Relaxed point defects in CaTa2O6 (Pnma)

Each is one defect in a periodic cell, named by the atoms that it adds and removes. Nearby atoms may have rearranged, and its site needn't be the most stable one. Unless it was free, the lattice is the bulk crystal's, which may come from another functional.

One interstitial H atom (Ca8HO48Ta16, charge +1), loosely relaxed in HSE06:
73
Lattice="0 7.5052 -5.3624 0 7.5052 5.3624 11.0955 0 0" pbc="T T T"
Ta 3.988 7.433 -5.197
O 8.739 7.057 -4.65
O 5.788 7.218 -4.148
O 0.267 7.215 -3.902
H 3.218 9.382 -3.737
O 9.74 9.379 -3.525
O 3.189 7.029 -3.406
O 1.758 9.38 -3.035
Ta 9.541 7.541 -2.881
Ca 6.06 9.38 -2.879
Ta 1.576 3.78 -2.483
Ca 5.126 5.642 -2.478
Ta 1.572 7.442 -2.473
Ta 1.572 11.32 -2.472
O 9.504 5.632 -2.388
O 7.911 3.308 -1.968
O 7.917 7.947 -1.968
O 7.917 10.814 -1.969
O 1.379 5.628 -1.828
O 10.854 3.458 -1.46
O 10.868 7.819 -1.467
O 10.868 10.942 -1.467
O 5.279 3.411 -1.207
O 5.295 7.809 -1.218
O 5.295 10.949 -1.217
O 6.899 5.62 -0.841
O 6.899 13.139 -0.841
O 2.382 3.301 -0.71
O 2.381 7.965 -0.713
O 2.381 10.793 -0.714
O 3.935 5.643 -0.326
O 3.934 13.116 -0.327
Ta 7.127 3.783 -0.201
Ca 10.651 5.623 -0.217
Ta 7.122 7.463 -0.197
Ta 7.122 11.296 -0.198
Ca 10.65 13.136 -0.218
Ca 0.45 1.874 0.215
Ta 3.988 3.821 0.165
Ta 3.993 7.578 0.211
Ca 0.448 9.38 0.226
Ta 3.992 11.181 0.211
O 7.155 1.875 0.3
O 7.158 9.38 0.287
O 8.738 4.198 0.713
O 8.742 7.051 0.71
O 8.741 11.71 0.711
O 4.193 9.38 0.886
O 4.033 1.875 1.043
O 5.789 4.037 1.215
O 5.805 7.202 1.224
O 5.805 11.559 1.223
O 0.267 4.038 1.46
O 0.264 7.205 1.459
O 0.264 11.553 1.459
O 9.735 9.379 1.845
O 3.189 4.224 1.958
O 3.189 7.043 1.958
O 3.19 11.716 1.959
O 1.623 9.38 2.387
Ta 9.541 3.711 2.48
Ta 9.539 7.536 2.48
Ca 6.031 9.38 2.468
Ta 9.539 11.221 2.479
Ca 5.127 5.612 2.884
Ta 1.576 7.477 2.879
O 9.504 5.622 2.974
O 7.912 7.947 3.395
O 1.379 5.628 3.535
O 10.853 7.799 3.902
O 5.279 7.842 4.155
O 2.381 7.953 4.653
Ta 7.127 7.471 5.161

One interstitial H atom (Ca8HO48Ta16, atomic moments summing to 0.8 μB), loosely relaxed in HSE06:
73
Lattice="0 7.5052 -5.3624 0 7.5052 5.3624 11.0955 0 0" pbc="T T T"
Ta 3.982 7.439 -5.205
O 8.741 7.058 -4.658
O 5.788 7.215 -4.156
O 0.261 7.209 -3.899
H 3.272 9.378 -3.691
O 9.743 9.384 -3.53
O 3.182 7.039 -3.401
O 1.722 9.381 -3.017
Ta 9.551 7.542 -2.89
Ca 6.082 9.381 -2.869
Ta 1.567 3.78 -2.47
Ca 5.121 5.652 -2.471
Ta 1.574 7.449 -2.454
Ta 1.575 11.324 -2.462
O 9.495 5.633 -2.388
O 7.911 3.301 -1.976
O 7.924 7.943 -1.977
O 7.919 10.823 -1.976
O 1.37 5.626 -1.825
O 10.841 3.451 -1.461
O 10.86 7.822 -1.463
O 10.855 10.943 -1.46
O 5.299 3.39 -1.218
O 5.323 7.805 -1.223
O 5.309 10.962 -1.218
O 6.902 5.611 -0.832
O 6.899 13.152 -0.847
O 2.362 3.285 -0.699
O 2.354 7.953 -0.702
O 2.365 10.811 -0.705
O 3.936 5.624 -0.319
O 3.929 13.132 -0.331
Ta 7.129 3.779 -0.211
Ca 10.637 5.626 -0.219
Ta 7.112 7.471 -0.208
Ta 7.11 11.297 -0.206
Ca 10.645 13.139 -0.224
Ta 3.991 3.799 0.149
Ca 0.451 1.875 0.221
Ta 3.997 7.546 0.215
Ca 0.465 9.385 0.228
Ta 3.993 11.19 0.232
O 7.169 1.871 0.317
O 7.156 9.388 0.284
O 8.744 4.195 0.705
O 8.748 7.055 0.703
O 8.742 11.716 0.704
O 4.203 9.386 0.817
O 4.064 1.868 1.069
O 5.79 4.032 1.204
O 5.806 7.19 1.225
O 5.804 11.581 1.227
O 0.265 4.047 1.462
O 0.263 7.204 1.459
O 0.257 11.56 1.46
O 9.738 9.381 1.833
O 3.182 4.207 1.958
O 3.19 7.073 1.981
O 3.193 11.708 1.978
O 1.619 9.383 2.385
Ca 6.028 9.378 2.446
Ta 9.548 3.717 2.478
Ta 9.538 7.54 2.47
Ta 9.539 11.225 2.466
Ca 5.111 5.601 2.879
Ta 1.566 7.481 2.885
O 9.499 5.627 2.971
O 7.909 7.959 3.387
O 1.378 5.632 3.538
O 10.837 7.807 3.906
O 5.285 7.862 4.154
O 2.367 7.965 4.666
Ta 7.127 7.474 5.153

One interstitial H atom (Ca8HO48Ta16, charge -1), loosely relaxed in HSE06:
73
Lattice="0 7.5052 -5.3624 0 7.5052 5.3624 11.0955 0 0" pbc="T T T"
Ta 3.894 7.536 -4.971
O 8.697 7.064 -4.652
H 2.184 7.976 -4.346
O 5.81 7.218 -4.101
O 0.197 7.167 -3.949
O 9.735 9.398 -3.53
O 3.443 6.883 -3.119
Ta 9.536 7.539 -2.894
O 1.533 9.442 -2.865
Ca 6.031 9.38 -2.885
Ta 1.651 7.488 -2.653
Ta 1.546 3.805 -2.485
Ta 1.542 11.344 -2.46
Ca 5.186 5.576 -2.435
O 9.463 5.624 -2.388
O 7.9 3.309 -1.966
O 7.924 7.959 -1.955
O 7.9 10.812 -1.977
O 1.358 5.643 -1.921
O 10.833 3.451 -1.455
O 10.868 7.787 -1.512
O 10.806 11.003 -1.442
O 5.29 3.425 -1.202
O 5.331 7.813 -1.219
O 5.27 10.976 -1.218
O 6.921 5.625 -0.826
O 2.389 7.953 -0.791
O 6.891 13.129 -0.847
O 2.349 3.303 -0.701
O 2.345 10.839 -0.688
O 3.963 5.605 -0.3
Ca 10.668 5.675 -0.26
Ta 7.111 3.781 -0.184
Ta 7.108 7.47 -0.189
Ta 7.097 11.295 -0.202
O 3.89 13.141 -0.198
Ca 10.584 13.147 -0.233
Ta 3.962 7.539 0.142
Ca 0.458 1.89 0.223
Ta 3.978 3.719 0.214
Ca 0.458 9.351 0.158
Ta 3.967 11.218 0.221
O 7.161 1.885 0.31
O 7.153 9.387 0.293
O 8.735 4.214 0.707
O 8.737 7.061 0.706
O 8.709 11.717 0.712
O 4.175 9.364 0.832
O 4.183 1.888 0.928
O 5.799 4.063 1.235
O 5.803 7.208 1.234
O 5.803 11.538 1.233
O 0.221 7.212 1.42
O 0.247 4.08 1.46
O 0.232 11.571 1.453
O 9.713 9.394 1.817
O 3.148 7.011 1.867
O 3.168 4.218 1.98
O 3.197 11.645 2.001
O 1.563 9.395 2.319
Ta 9.523 3.728 2.474
Ta 9.537 7.555 2.47
Ca 5.964 9.342 2.477
Ta 9.524 11.225 2.475
Ta 1.587 7.503 2.846
Ca 5.033 5.69 2.94
O 9.465 5.644 2.97
O 7.901 7.962 3.384
O 1.342 5.665 3.547
O 10.852 7.833 3.888
O 5.269 7.794 4.215
O 2.559 8 4.393
Ta 7.051 7.474 5.149

One Ta vacancy (Ca8O48Ta15, net moment 1 μB), relaxed in r2SCAN:
71
Lattice="0 7.5052 -5.3624 0 15.0104 0 11.0955 0 0" pbc="T T T"
Ta 4.103 11.125 -5.348
Ca 0.492 17.007 -5.226
Ta 3.973 7.498 -5.129
Ca 0.519 9.38 -5.095
Ta 3.989 15.044 -5.108
O 7.144 16.873 -5.101
Ta 3.854 18.693 -5.142
O 7.147 9.402 -5.029
O 8.755 7.073 -4.666
O 8.747 14.57 -4.661
O 8.798 11.738 -4.646
O 8.669 19.227 -4.582
O 4.154 9.4 -4.471
O 4.219 16.845 -4.446
O 5.729 11.536 -4.162
O 5.811 7.216 -4.116
O 5.847 14.689 -4.115
O 5.843 19.058 -4.069
O 0.245 7.168 -3.897
O 0.272 14.707 -3.92
O 0.298 11.708 -3.82
O 0.234 19.112 -3.846
O 9.783 9.432 -3.53
O 9.754 16.893 -3.497
O 3.232 7.021 -3.365
O 3.196 14.478 -3.327
O 3.197 19.251 -3.318
O 1.446 12.122 -3.173
O 1.67 9.322 -3.12
O 1.639 16.919 -3.025
Ta 9.574 7.557 -2.893
Ca 5.954 9.389 -2.865
Ta 9.538 15.033 -2.885
Ca 6.072 16.846 -2.938
Ta 9.545 18.727 -2.864
Ta 9.469 11.177 -2.695
Ca 5.089 5.643 -2.488
Ta 1.6 7.646 -2.511
Ta 1.581 15.156 -2.549
Ta 1.551 3.952 -2.399
O 9.478 5.652 -2.36
O 9.443 13.148 -2.386
Ca 5.191 13.184 -2.397
O 1.241 12.881 -2.126
O 7.91 7.952 -1.988
O 7.761 10.816 -2.012
O 7.93 15.481 -1.956
O 7.928 3.289 -1.899
O 1.353 5.655 -1.73
O 10.856 7.854 -1.459
O 10.912 15.231 -1.466
O 5.273 3.392 -1.358
O 10.839 3.46 -1.401
O 5.269 7.747 -1.206
O 5.226 10.977 -1.204
O 10.481 10.954 -1.214
O 5.299 15.33 -1.201
O 6.884 5.599 -0.844
O 6.911 13.154 -0.831
O 2.357 3.252 -0.701
O 2.404 7.951 -0.683
O 2.34 15.366 -0.727
O 2.286 10.795 -0.495
Ca 10.601 5.725 -0.26
O 3.945 13.143 -0.279
Ta 7.122 7.461 -0.226
Ca 10.579 13.09 -0.197
Ta 7.118 14.996 -0.178
Ta 7.229 3.807 -0.147
O 3.909 5.542 -0.14
Ta 7.039 11.309 -0.146
